Relaxed structures from a DFT study of these cases:
- a 2-atom W cluster on bare TaC(100)
- a single W adatom on bare TaC(100)
- a 3-atom W cluster on bare TaC(100)
- a 4-atom W cluster on bare TaC(100)
- a 5-atom W cluster on bare TaC(100)
- a 6-atom W cluster on bare TaC(100)

They can include metastable forms and reference structures, such as a clean host or a free molecule. Learned potentials proposed many of the starting structures, and made any amorphous part.

A slab (C52Ta52W3), relaxed in PBEsol with the first 52 atoms held:
107
Lattice="11.3545 0 0 0 11.3545 0 0 0 25.2" pbc="T T F"
C 0 0 2
Ta 2.184 0.437 2
C 4.367 0.873 2
Ta 6.551 1.31 2
C 8.734 1.747 2
Ta 10.918 2.184 2
C 1.747 2.62 2
Ta 3.93 3.057 2
C 6.114 3.494 2
Ta 8.298 3.93 2
C 10.481 4.367 2
Ta 1.31 4.804 2
C 3.494 5.24 2
Ta 5.677 5.677 2
C 7.861 6.114 2
Ta 10.044 6.551 2
C 0.873 6.987 2
Ta 3.057 7.424 2
C 5.24 7.861 2
Ta 7.424 8.298 2
C 9.608 8.734 2
Ta 0.437 9.171 2
C 2.62 9.608 2
Ta 4.804 10.044 2
C 6.987 10.481 2
Ta 9.171 10.918 2
Ta 0 0 4.227
C 2.184 0.437 4.227
Ta 4.367 0.873 4.227
C 6.551 1.31 4.227
Ta 8.734 1.747 4.227
C 10.918 2.184 4.227
Ta 1.747 2.62 4.227
C 3.93 3.057 4.227
Ta 6.114 3.494 4.227
C 8.298 3.93 4.227
Ta 10.481 4.367 4.227
C 1.31 4.804 4.227
Ta 3.494 5.24 4.227
C 5.677 5.677 4.227
Ta 7.861 6.114 4.227
C 10.044 6.551 4.227
Ta 0.873 6.987 4.227
C 3.057 7.424 4.227
Ta 5.24 7.861 4.227
C 7.424 8.298 4.227
Ta 9.608 8.734 4.227
C 0.437 9.171 4.227
Ta 2.62 9.608 4.227
C 4.804 10.044 4.227
Ta 6.987 10.481 4.227
C 9.171 10.918 4.227
Ta 2.176 0.437 6.396
Ta 6.541 1.315 6.382
Ta 10.921 2.186 6.396
Ta 3.915 3.056 6.396
Ta 8.305 3.947 6.392
Ta 5.68 5.675 6.386
C 0.885 6.987 6.427
Ta 3.044 7.419 6.384
Ta 7.446 8.293 6.388
Ta 4.799 10.046 6.384
Ta 9.18 10.906 6.392
C 11.35 0.005 6.479
C 4.362 0.873 6.454
C 8.729 1.748 6.452
C 1.742 2.61 6.481
C 6.106 3.495 6.454
C 10.473 4.358 6.468
Ta 1.288 4.795 6.508
C 3.498 5.238 6.465
C 7.861 6.116 6.466
Ta 10.07 6.557 6.486
C 5.242 7.861 6.452
C 9.604 8.741 6.467
Ta 0.418 9.165 6.509
C 2.626 9.61 6.465
C 6.988 10.483 6.451
Ta 4.368 0.878 8.522
Ta 8.707 1.729 8.516
Ta 6.108 3.475 8.518
Ta 7.777 6.101 8.55
Ta 5.24 7.873 8.514
Ta 6.963 10.489 8.515
Ta 11.342 0.047 8.564
Ta 1.768 2.572 8.569
Ta 10.435 4.263 8.638
Ta 3.558 5.237 8.553
C 10.023 6.547 8.577
Ta 1.022 7.011 8.604
Ta 9.539 8.814 8.643
Ta 2.675 9.634 8.551
C 2.183 0.43 8.725
C 6.54 1.316 8.692
C 10.899 2.157 8.715
C 3.926 3.049 8.714
C 8.28 3.923 8.709
C 1.297 4.796 8.686
C 5.671 5.675 8.718
C 3.12 7.434 8.667
C 7.421 8.31 8.705
C 0.432 9.162 8.686
C 4.811 10.048 8.705
C 9.146 10.939 8.699
W 10.286 6.598 10.519
W 0.935 5.236 10.594
W 0.267 8.617 10.595

A slab (C52Ta52W4, net moment 1.1 μB), relaxed in r2SCAN+rVV10 with the first 52 atoms held:
108
Lattice="11.3545 0 0 0 11.3545 0 0 0 25.2" pbc="T T F"
C 0 0 2
Ta 2.184 0.437 2
C 4.367 0.873 2
Ta 6.551 1.31 2
C 8.734 1.747 2
Ta 10.918 2.184 2
C 1.747 2.62 2
Ta 3.93 3.057 2
C 6.114 3.494 2
Ta 8.298 3.93 2
C 10.481 4.367 2
Ta 1.31 4.804 2
C 3.494 5.24 2
Ta 5.677 5.677 2
C 7.861 6.114 2
Ta 10.044 6.551 2
C 0.873 6.987 2
Ta 3.057 7.424 2
C 5.24 7.861 2
Ta 7.424 8.298 2
C 9.608 8.734 2
Ta 0.437 9.171 2
C 2.62 9.608 2
Ta 4.804 10.044 2
C 6.987 10.481 2
Ta 9.171 10.918 2
Ta 0 0 4.227
C 2.184 0.437 4.227
Ta 4.367 0.873 4.227
C 6.551 1.31 4.227
Ta 8.734 1.747 4.227
C 10.918 2.184 4.227
Ta 1.747 2.62 4.227
C 3.93 3.057 4.227
Ta 6.114 3.494 4.227
C 8.298 3.93 4.227
Ta 10.481 4.367 4.227
C 1.31 4.804 4.227
Ta 3.494 5.24 4.227
C 5.677 5.677 4.227
Ta 7.861 6.114 4.227
C 10.044 6.551 4.227
Ta 0.873 6.987 4.227
C 3.057 7.424 4.227
Ta 5.24 7.861 4.227
C 7.424 8.298 4.227
Ta 9.608 8.734 4.227
C 0.437 9.171 4.227
Ta 2.62 9.608 4.227
C 4.804 10.044 4.227
Ta 6.987 10.481 4.227
C 9.171 10.918 4.227
C 4.367 0.873 6.391
Ta 10.923 2.181 6.395
Ta 8.287 3.921 6.396
Ta 1.325 4.798 6.399
Ta 5.667 5.677 6.401
Ta 10.044 6.551 6.386
Ta 3.067 7.424 6.401
Ta 7.409 8.303 6.399
Ta 0.447 9.18 6.396
Ta 9.165 10.92 6.395
Ta 2.183 0.442 6.483
Ta 6.551 1.305 6.483
C 8.741 1.748 6.487
C 1.744 2.628 6.487
Ta 3.935 3.064 6.499
C 6.118 3.501 6.488
C 10.482 4.37 6.466
C 3.493 5.245 6.496
C 7.86 6.113 6.468
C 0.874 6.988 6.468
C 5.241 7.856 6.496
C 9.607 8.732 6.466
C 2.615 9.601 6.488
Ta 4.799 10.038 6.499
C 6.99 10.473 6.487
C 11.347 11.353 6.487
Ta 4.367 0.873 8.53
Ta 10.465 4.387 8.538
Ta 7.881 6.129 8.54
Ta 0.852 6.972 8.54
Ta 9.623 8.714 8.538
C 2.166 0.436 8.625
C 6.568 1.311 8.625
Ta 8.785 1.769 8.578
Ta 1.661 2.683 8.629
Ta 6.171 3.585 8.629
Ta 3.473 5.287 8.589
Ta 5.261 7.815 8.589
Ta 2.563 9.516 8.629
Ta 7.073 10.418 8.629
Ta 11.303 11.333 8.578
C 10.913 2.192 8.743
C 3.935 3.055 8.721
C 8.31 3.941 8.733
C 1.305 4.813 8.739
C 10.044 6.551 8.713
C 7.429 8.288 8.739
C 0.423 9.161 8.733
C 4.798 10.046 8.721
C 9.176 10.91 8.743
C 5.683 5.683 8.751
C 3.051 7.419 8.751
W 2.486 0.502 10.586
W 6.248 1.244 10.586
W 4.059 2.428 10.681
W 4.675 10.673 10.681

A slab (C52Ta52W4), relaxed in r2SCAN+rVV10 with the first 52 atoms held:
108
Lattice="11.3545 0 0 0 11.3545 0 0 0 25.2" pbc="T T F"
C 0 0 2
Ta 2.184 0.437 2
C 4.367 0.873 2
Ta 6.551 1.31 2
C 8.734 1.747 2
Ta 10.918 2.184 2
C 1.747 2.62 2
Ta 3.93 3.057 2
C 6.114 3.494 2
Ta 8.298 3.93 2
C 10.481 4.367 2
Ta 1.31 4.804 2
C 3.494 5.24 2
Ta 5.677 5.677 2
C 7.861 6.114 2
Ta 10.044 6.551 2
C 0.873 6.987 2
Ta 3.057 7.424 2
C 5.24 7.861 2
Ta 7.424 8.298 2
C 9.608 8.734 2
Ta 0.437 9.171 2
C 2.62 9.608 2
Ta 4.804 10.044 2
C 6.987 10.481 2
Ta 9.171 10.918 2
Ta 0 0 4.227
C 2.184 0.437 4.227
Ta 4.367 0.873 4.227
C 6.551 1.31 4.227
Ta 8.734 1.747 4.227
C 10.918 2.184 4.227
Ta 1.747 2.62 4.227
C 3.93 3.057 4.227
Ta 6.114 3.494 4.227
C 8.298 3.93 4.227
Ta 10.481 4.367 4.227
C 1.31 4.804 4.227
Ta 3.494 5.24 4.227
C 5.677 5.677 4.227
Ta 7.861 6.114 4.227
C 10.044 6.551 4.227
Ta 0.873 6.987 4.227
C 3.057 7.424 4.227
Ta 5.24 7.861 4.227
C 7.424 8.298 4.227
Ta 9.608 8.734 4.227
C 0.437 9.171 4.227
Ta 2.62 9.608 4.227
C 4.804 10.044 4.227
Ta 6.987 10.481 4.227
C 9.171 10.918 4.227
C 4.367 0.873 6.39
Ta 10.92 2.176 6.392
Ta 8.291 3.917 6.396
Ta 1.324 4.797 6.396
Ta 5.669 5.676 6.392
Ta 10.044 6.551 6.385
Ta 3.065 7.426 6.392
Ta 7.41 8.304 6.396
Ta 0.443 9.184 6.396
Ta 9.169 10.925 6.392
C 11.347 -0.001 6.498
Ta 2.179 0.441 6.496
Ta 6.555 1.306 6.496
C 8.742 1.748 6.498
C 1.74 2.627 6.491
Ta 3.934 3.062 6.497
C 6.121 3.501 6.49
C 10.483 4.367 6.469
C 3.493 5.248 6.499
C 7.861 6.112 6.469
C 0.873 6.99 6.469
C 5.241 7.854 6.499
C 9.605 8.734 6.469
C 2.613 9.601 6.491
Ta 4.8 10.039 6.497
C 6.994 10.474 6.491
Ta 4.367 0.873 8.528
Ta 10.465 4.387 8.538
Ta 7.881 6.13 8.538
Ta 0.853 6.971 8.538
Ta 9.623 8.714 8.538
Ta 8.779 1.766 8.593
Ta 1.657 2.68 8.637
Ta 6.174 3.584 8.637
Ta 3.474 5.285 8.595
Ta 5.26 7.817 8.595
Ta 2.56 9.518 8.637
Ta 7.077 10.421 8.637
Ta 11.31 11.335 8.594
C 2.178 0.439 8.651
C 6.557 1.308 8.651
C 10.913 2.191 8.749
C 3.933 3.062 8.655
C 8.308 3.938 8.737
C 1.303 4.814 8.738
C 5.684 5.682 8.75
C 10.044 6.551 8.717
C 3.05 7.419 8.75
C 7.431 8.287 8.738
C 0.426 9.163 8.737
C 4.802 10.039 8.655
C 9.176 10.911 8.749
W 2.618 0.527 10.606
W 6.116 1.22 10.606
W 4.023 2.608 10.61
W 4.711 10.494 10.61

A slab (C52Ta52W4, net moment 0.3 μB), relaxed in r2SCAN+rVV10 with the first 52 atoms held:
108
Lattice="11.3545 0 0 0 11.3545 0 0 0 25.2" pbc="T T F"
C 0 0 2
Ta 2.184 0.437 2
C 4.367 0.873 2
Ta 6.551 1.31 2
C 8.734 1.747 2
Ta 10.918 2.184 2
C 1.747 2.62 2
Ta 3.93 3.057 2
C 6.114 3.494 2
Ta 8.298 3.93 2
C 10.481 4.367 2
Ta 1.31 4.804 2
C 3.494 5.24 2
Ta 5.677 5.677 2
C 7.861 6.114 2
Ta 10.044 6.551 2
C 0.873 6.987 2
Ta 3.057 7.424 2
C 5.24 7.861 2
Ta 7.424 8.298 2
C 9.608 8.734 2
Ta 0.437 9.171 2
C 2.62 9.608 2
Ta 4.804 10.044 2
C 6.987 10.481 2
Ta 9.171 10.918 2
Ta 0 0 4.227
C 2.184 0.437 4.227
Ta 4.367 0.873 4.227
C 6.551 1.31 4.227
Ta 8.734 1.747 4.227
C 10.918 2.184 4.227
Ta 1.747 2.62 4.227
C 3.93 3.057 4.227
Ta 6.114 3.494 4.227
C 8.298 3.93 4.227
Ta 10.481 4.367 4.227
C 1.31 4.804 4.227
Ta 3.494 5.24 4.227
C 5.677 5.677 4.227
Ta 7.861 6.114 4.227
C 10.044 6.551 4.227
Ta 0.873 6.987 4.227
C 3.057 7.424 4.227
Ta 5.24 7.861 4.227
C 7.424 8.298 4.227
Ta 9.608 8.734 4.227
C 0.437 9.171 4.227
Ta 2.62 9.608 4.227
C 4.804 10.044 4.227
Ta 6.987 10.481 4.227
C 9.171 10.918 4.227
Ta 2.198 0.459 6.41
Ta 10.919 2.179 6.382
C 6.114 3.491 6.422
Ta 8.281 3.925 6.394
Ta 1.342 4.795 6.411
Ta 10.044 6.555 6.382
Ta 3.063 7.408 6.402
Ta 7.423 8.292 6.394
Ta 0.43 9.177 6.394
Ta 4.802 10.057 6.399
Ta 9.162 10.92 6.399
C 11.352 0.001 6.472
C 4.361 0.874 6.484
Ta 6.522 1.32 6.499
C 8.733 1.744 6.491
C 1.74 2.622 6.485
Ta 3.94 3.06 6.504
C 10.482 4.367 6.475
C 3.495 5.24 6.484
Ta 5.657 5.654 6.498
C 7.863 6.114 6.491
C 0.876 6.988 6.471
C 5.238 7.863 6.493
C 9.605 8.736 6.471
C 2.617 9.609 6.471
C 6.984 10.476 6.495
Ta 10.47 4.379 8.542
Ta 0.852 6.994 8.54
Ta 9.615 8.741 8.542
Ta 2.596 9.588 8.542
Ta -0.001 11.334 8.544
Ta 8.778 1.73 8.581
Ta 1.661 2.607 8.594
C 3.877 3.048 8.617
Ta 6.207 3.509 8.633
Ta 7.896 6.148 8.579
Ta 5.233 7.905 8.566
Ta 7.011 10.442 8.568
C 2.164 0.422 8.729
Ta 4.336 0.782 8.65
C 6.559 1.283 8.75
C 10.904 2.183 8.738
C 8.345 3.938 8.666
C 1.298 4.819 8.724
Ta 3.443 5.316 8.654
C 5.688 5.702 8.749
C 10.049 6.554 8.724
C 3.045 7.44 8.736
C 7.426 8.3 8.73
C 0.43 9.174 8.714
C 4.795 10.027 8.739
C 9.171 10.907 8.726
W 4.009 3.075 10.625
W 6.215 2.014 10.786
W 5.65 4.892 10.788
W 5.497 3.368 12.694

A slab (C52Ta52W4), relaxed in RPBE with the first 52 atoms held:
108
Lattice="11.3545 0 0 0 11.3545 0 0 0 25.2" pbc="T T F"
C 0 0 2
Ta 2.184 0.437 2
C 4.367 0.873 2
Ta 6.551 1.31 2
C 8.734 1.747 2
Ta 10.918 2.184 2
C 1.747 2.62 2
Ta 3.93 3.057 2
C 6.114 3.494 2
Ta 8.298 3.93 2
C 10.481 4.367 2
Ta 1.31 4.804 2
C 3.494 5.24 2
Ta 5.677 5.677 2
C 7.861 6.114 2
Ta 10.044 6.551 2
C 0.873 6.987 2
Ta 3.057 7.424 2
C 5.24 7.861 2
Ta 7.424 8.298 2
C 9.608 8.734 2
Ta 0.437 9.171 2
C 2.62 9.608 2
Ta 4.804 10.044 2
C 6.987 10.481 2
Ta 9.171 10.918 2
Ta 0 0 4.227
C 2.184 0.437 4.227
Ta 4.367 0.873 4.227
C 6.551 1.31 4.227
Ta 8.734 1.747 4.227
C 10.918 2.184 4.227
Ta 1.747 2.62 4.227
C 3.93 3.057 4.227
Ta 6.114 3.494 4.227
C 8.298 3.93 4.227
Ta 10.481 4.367 4.227
C 1.31 4.804 4.227
Ta 3.494 5.24 4.227
C 5.677 5.677 4.227
Ta 7.861 6.114 4.227
C 10.044 6.551 4.227
Ta 0.873 6.987 4.227
C 3.057 7.424 4.227
Ta 5.24 7.861 4.227
C 7.424 8.298 4.227
Ta 9.608 8.734 4.227
C 0.437 9.171 4.227
Ta 2.62 9.608 4.227
C 4.804 10.044 4.227
Ta 6.987 10.481 4.227
C 9.171 10.918 4.227
C 4.367 0.873 6.431
Ta 10.92 2.178 6.427
Ta 8.293 3.92 6.428
Ta 1.321 4.8 6.428
Ta 5.671 5.675 6.427
Ta 10.044 6.551 6.418
Ta 3.063 7.426 6.427
Ta 7.413 8.302 6.428
Ta 0.441 9.181 6.428
Ta 9.168 10.923 6.427
C 11.348 -0.001 6.523
Ta 2.181 0.44 6.526
Ta 6.553 1.307 6.526
C 8.741 1.748 6.523
C 1.742 2.626 6.519
Ta 3.934 3.06 6.528
C 6.12 3.499 6.519
C 10.483 4.368 6.495
C 3.493 5.247 6.524
C 7.862 6.112 6.495
C 0.873 6.989 6.495
C 5.241 7.854 6.524
C 9.606 8.733 6.495
C 2.614 9.602 6.519
Ta 4.801 10.041 6.528
C 6.992 10.475 6.519
Ta 4.367 0.873 8.598
Ta 8.781 1.766 8.642
Ta 10.468 4.386 8.593
Ta 3.475 5.287 8.643
Ta 7.88 6.127 8.593
Ta 0.854 6.974 8.593
Ta 5.259 7.814 8.643
Ta 9.621 8.715 8.593
Ta 11.307 11.336 8.642
C 2.176 0.439 8.723
C 6.558 1.308 8.723
Ta 1.659 2.681 8.689
C 3.933 3.063 8.728
Ta 6.175 3.581 8.689
Ta 2.56 9.52 8.689
C 4.801 10.038 8.728
Ta 7.075 10.42 8.689
C 10.913 2.19 8.82
C 8.311 3.937 8.809
C 1.304 4.817 8.81
C 5.684 5.682 8.82
C 10.044 6.551 8.785
C 3.05 7.419 8.82
C 7.431 8.284 8.81
C 0.423 9.164 8.809
C 9.176 10.911 8.82
W 2.604 0.525 10.707
W 6.13 1.222 10.707
W 4.022 2.62 10.712
W 4.712 10.482 10.712

A slab (C52Ta52W4), relaxed in PBEsol with the first 52 atoms held:
108
Lattice="11.3545 0 0 0 11.3545 0 0 0 25.2" pbc="T T F"
C 0 0 2
Ta 2.184 0.437 2
C 4.367 0.873 2
Ta 6.551 1.31 2
C 8.734 1.747 2
Ta 10.918 2.184 2
C 1.747 2.62 2
Ta 3.93 3.057 2
C 6.114 3.494 2
Ta 8.298 3.93 2
C 10.481 4.367 2
Ta 1.31 4.804 2
C 3.494 5.24 2
Ta 5.677 5.677 2
C 7.861 6.114 2
Ta 10.044 6.551 2
C 0.873 6.987 2
Ta 3.057 7.424 2
C 5.24 7.861 2
Ta 7.424 8.298 2
C 9.608 8.734 2
Ta 0.437 9.171 2
C 2.62 9.608 2
Ta 4.804 10.044 2
C 6.987 10.481 2
Ta 9.171 10.918 2
Ta 0 0 4.227
C 2.184 0.437 4.227
Ta 4.367 0.873 4.227
C 6.551 1.31 4.227
Ta 8.734 1.747 4.227
C 10.918 2.184 4.227
Ta 1.747 2.62 4.227
C 3.93 3.057 4.227
Ta 6.114 3.494 4.227
C 8.298 3.93 4.227
Ta 10.481 4.367 4.227
C 1.31 4.804 4.227
Ta 3.494 5.24 4.227
C 5.677 5.677 4.227
Ta 7.861 6.114 4.227
C 10.044 6.551 4.227
Ta 0.873 6.987 4.227
C 3.057 7.424 4.227
Ta 5.24 7.861 4.227
C 7.424 8.298 4.227
Ta 9.608 8.734 4.227
C 0.437 9.171 4.227
Ta 2.62 9.608 4.227
C 4.804 10.044 4.227
Ta 6.987 10.481 4.227
C 9.171 10.918 4.227
C 4.367 0.873 6.379
Ta 10.921 2.178 6.389
Ta 8.291 3.919 6.39
Ta 1.322 4.798 6.39
Ta 5.671 5.675 6.389
Ta 10.044 6.551 6.382
Ta 3.063 7.426 6.389
Ta 7.413 8.303 6.39
Ta 0.443 9.182 6.39
Ta 9.168 10.924 6.389
C 11.346 -0.001 6.477
Ta 2.179 0.44 6.467
Ta 6.555 1.307 6.467
C 8.743 1.748 6.477
C 1.741 2.627 6.474
Ta 3.934 3.062 6.469
C 6.12 3.5 6.474
C 10.484 4.367 6.453
C 3.493 5.249 6.478
C 7.861 6.111 6.453
C 0.874 6.99 6.453
C 5.241 7.852 6.478
C 9.605 8.734 6.453
C 2.614 9.601 6.474
Ta 4.801 10.039 6.469
C 6.994 10.475 6.474
Ta 4.367 0.873 8.503
Ta 10.468 4.385 8.518
Ta 7.879 6.128 8.518
Ta 0.855 6.974 8.518
Ta 9.621 8.716 8.518
C 2.179 0.439 8.635
C 6.556 1.308 8.635
Ta 8.78 1.765 8.562
Ta 1.661 2.679 8.606
C 3.933 3.061 8.64
Ta 6.173 3.58 8.606
Ta 3.476 5.285 8.563
Ta 5.259 7.816 8.563
Ta 2.562 9.521 8.606
C 4.802 10.04 8.64
Ta 7.074 10.422 8.606
Ta 11.309 11.336 8.562
C 10.914 2.189 8.726
C 8.309 3.936 8.717
C 1.305 4.815 8.718
C 5.683 5.681 8.727
C 10.044 6.551 8.696
C 3.051 7.42 8.727
C 7.43 8.286 8.718
C 0.425 9.165 8.717
C 9.175 10.912 8.726
W 2.624 0.528 10.582
W 6.111 1.218 10.582
W 4.025 2.602 10.587
W 4.709 10.499 10.587

A slab (C52Ta52W4), relaxed in RPBE with the first 52 atoms held:
108
Lattice="11.3545 0 0 0 11.3545 0 0 0 25.2" pbc="T T F"
C 0 0 2
Ta 2.184 0.437 2
C 4.367 0.873 2
Ta 6.551 1.31 2
C 8.734 1.747 2
Ta 10.918 2.184 2
C 1.747 2.62 2
Ta 3.93 3.057 2
C 6.114 3.494 2
Ta 8.298 3.93 2
C 10.481 4.367 2
Ta 1.31 4.804 2
C 3.494 5.24 2
Ta 5.677 5.677 2
C 7.861 6.114 2
Ta 10.044 6.551 2
C 0.873 6.987 2
Ta 3.057 7.424 2
C 5.24 7.861 2
Ta 7.424 8.298 2
C 9.608 8.734 2
Ta 0.437 9.171 2
C 2.62 9.608 2
Ta 4.804 10.044 2
C 6.987 10.481 2
Ta 9.171 10.918 2
Ta 0 0 4.227
C 2.184 0.437 4.227
Ta 4.367 0.873 4.227
C 6.551 1.31 4.227
Ta 8.734 1.747 4.227
C 10.918 2.184 4.227
Ta 1.747 2.62 4.227
C 3.93 3.057 4.227
Ta 6.114 3.494 4.227
C 8.298 3.93 4.227
Ta 10.481 4.367 4.227
C 1.31 4.804 4.227
Ta 3.494 5.24 4.227
C 5.677 5.677 4.227
Ta 7.861 6.114 4.227
C 10.044 6.551 4.227
Ta 0.873 6.987 4.227
C 3.057 7.424 4.227
Ta 5.24 7.861 4.227
C 7.424 8.298 4.227
Ta 9.608 8.734 4.227
C 0.437 9.171 4.227
Ta 2.62 9.608 4.227
C 4.804 10.044 4.227
Ta 6.987 10.481 4.227
C 9.171 10.918 4.227
Ta 2.197 0.455 6.443
Ta 10.919 2.179 6.412
Ta 8.281 3.926 6.426
Ta 1.339 4.798 6.442
Ta 10.046 6.555 6.415
Ta 3.062 7.41 6.437
Ta 7.422 8.291 6.428
Ta 0.431 9.177 6.428
Ta 4.802 10.056 6.432
Ta 9.161 10.919 6.434
C 11.352 0.001 6.498
C 4.361 0.873 6.514
Ta 6.525 1.318 6.531
C 8.733 1.744 6.52
C 1.739 2.621 6.518
Ta 3.938 3.06 6.54
C 6.115 3.492 6.457
C 10.482 4.367 6.501
C 3.494 5.24 6.515
Ta 5.659 5.657 6.531
C 7.862 6.115 6.519
C 0.875 6.989 6.497
C 5.237 7.862 6.522
C 9.605 8.736 6.497
C 2.618 9.608 6.498
C 6.984 10.476 6.524
Ta 8.777 1.73 8.635
Ta 1.664 2.608 8.649
Ta 10.474 4.378 8.595
Ta 7.898 6.146 8.634
Ta 0.854 6.994 8.595
Ta 5.234 7.901 8.624
Ta 9.614 8.741 8.597
Ta 2.597 9.592 8.596
Ta 7.007 10.444 8.627
Ta 11.352 11.336 8.599
Ta 4.335 0.788 8.707
C 3.884 3.049 8.691
Ta 6.202 3.508 8.694
C 8.345 3.938 8.731
Ta 3.444 5.312 8.712
C 2.162 0.425 8.806
C 6.557 1.286 8.826
C 10.903 2.183 8.805
C 1.298 4.816 8.8
C 5.688 5.698 8.826
C 10.051 6.553 8.796
C 3.045 7.442 8.806
C 7.426 8.299 8.801
C 0.43 9.174 8.783
C 4.795 10.027 8.808
C 9.17 10.907 8.799
W 4.001 3.074 10.72
W 6.227 2.003 10.889
W 5.658 4.905 10.891
W 5.504 3.369 12.822

A slab (C52Ta52W4), relaxed in PBEsol with the first 52 atoms held:
108
Lattice="11.3545 0 0 0 11.3545 0 0 0 25.2" pbc="T T F"
C 0 0 2
Ta 2.184 0.437 2
C 4.367 0.873 2
Ta 6.551 1.31 2
C 8.734 1.747 2
Ta 10.918 2.184 2
C 1.747 2.62 2
Ta 3.93 3.057 2
C 6.114 3.494 2
Ta 8.298 3.93 2
C 10.481 4.367 2
Ta 1.31 4.804 2
C 3.494 5.24 2
Ta 5.677 5.677 2
C 7.861 6.114 2
Ta 10.044 6.551 2
C 0.873 6.987 2
Ta 3.057 7.424 2
C 5.24 7.861 2
Ta 7.424 8.298 2
C 9.608 8.734 2
Ta 0.437 9.171 2
C 2.62 9.608 2
Ta 4.804 10.044 2
C 6.987 10.481 2
Ta 9.171 10.918 2
Ta 0 0 4.227
C 2.184 0.437 4.227
Ta 4.367 0.873 4.227
C 6.551 1.31 4.227
Ta 8.734 1.747 4.227
C 10.918 2.184 4.227
Ta 1.747 2.62 4.227
C 3.93 3.057 4.227
Ta 6.114 3.494 4.227
C 8.298 3.93 4.227
Ta 10.481 4.367 4.227
C 1.31 4.804 4.227
Ta 3.494 5.24 4.227
C 5.677 5.677 4.227
Ta 7.861 6.114 4.227
C 10.044 6.551 4.227
Ta 0.873 6.987 4.227
C 3.057 7.424 4.227
Ta 5.24 7.861 4.227
C 7.424 8.298 4.227
Ta 9.608 8.734 4.227
C 0.437 9.171 4.227
Ta 2.62 9.608 4.227
C 4.804 10.044 4.227
Ta 6.987 10.481 4.227
C 9.171 10.918 4.227
Ta 2.197 0.455 6.401
Ta 10.917 2.179 6.373
C 6.116 3.492 6.405
Ta 8.282 3.926 6.387
Ta 1.339 4.8 6.401
Ta 10.045 6.554 6.377
Ta 3.063 7.409 6.395
Ta 7.423 8.292 6.387
Ta 0.431 9.176 6.387
Ta 4.803 10.055 6.392
Ta 9.162 10.919 6.392
C 11.352 0.001 6.455
C 4.361 0.873 6.468
Ta 6.524 1.315 6.476
C 8.732 1.743 6.473
C 1.738 2.621 6.471
Ta 3.939 3.061 6.473
C 10.482 4.367 6.457
C 3.494 5.241 6.468
Ta 5.659 5.659 6.476
C 7.863 6.115 6.473
C 0.876 6.989 6.455
C 5.238 7.864 6.476
C 9.606 8.735 6.454
C 2.618 9.607 6.455
C 6.985 10.475 6.477
Ta 10.473 4.377 8.519
Ta 0.854 6.993 8.519
Ta 5.234 7.901 8.546
Ta 9.614 8.741 8.52
Ta 2.599 9.591 8.521
Ta 7.007 10.444 8.548
Ta -0.001 11.337 8.521
Ta 4.335 0.785 8.617
Ta 8.776 1.732 8.555
Ta 1.664 2.608 8.56
C 3.879 3.048 8.6
Ta 6.206 3.509 8.586
Ta 3.442 5.314 8.622
Ta 7.897 6.145 8.554
C 2.164 0.427 8.717
C 6.557 1.287 8.732
C 10.904 2.182 8.706
C 8.345 3.938 8.655
C 1.3 4.815 8.713
C 5.688 5.697 8.732
C 10.05 6.554 8.7
C 3.046 7.441 8.713
C 7.427 8.299 8.709
C 0.43 9.174 8.691
C 4.796 10.027 8.716
C 9.17 10.908 8.705
W 4.028 3.078 10.588
W 6.237 2.015 10.737
W 5.671 4.899 10.74
W 5.536 3.375 12.643
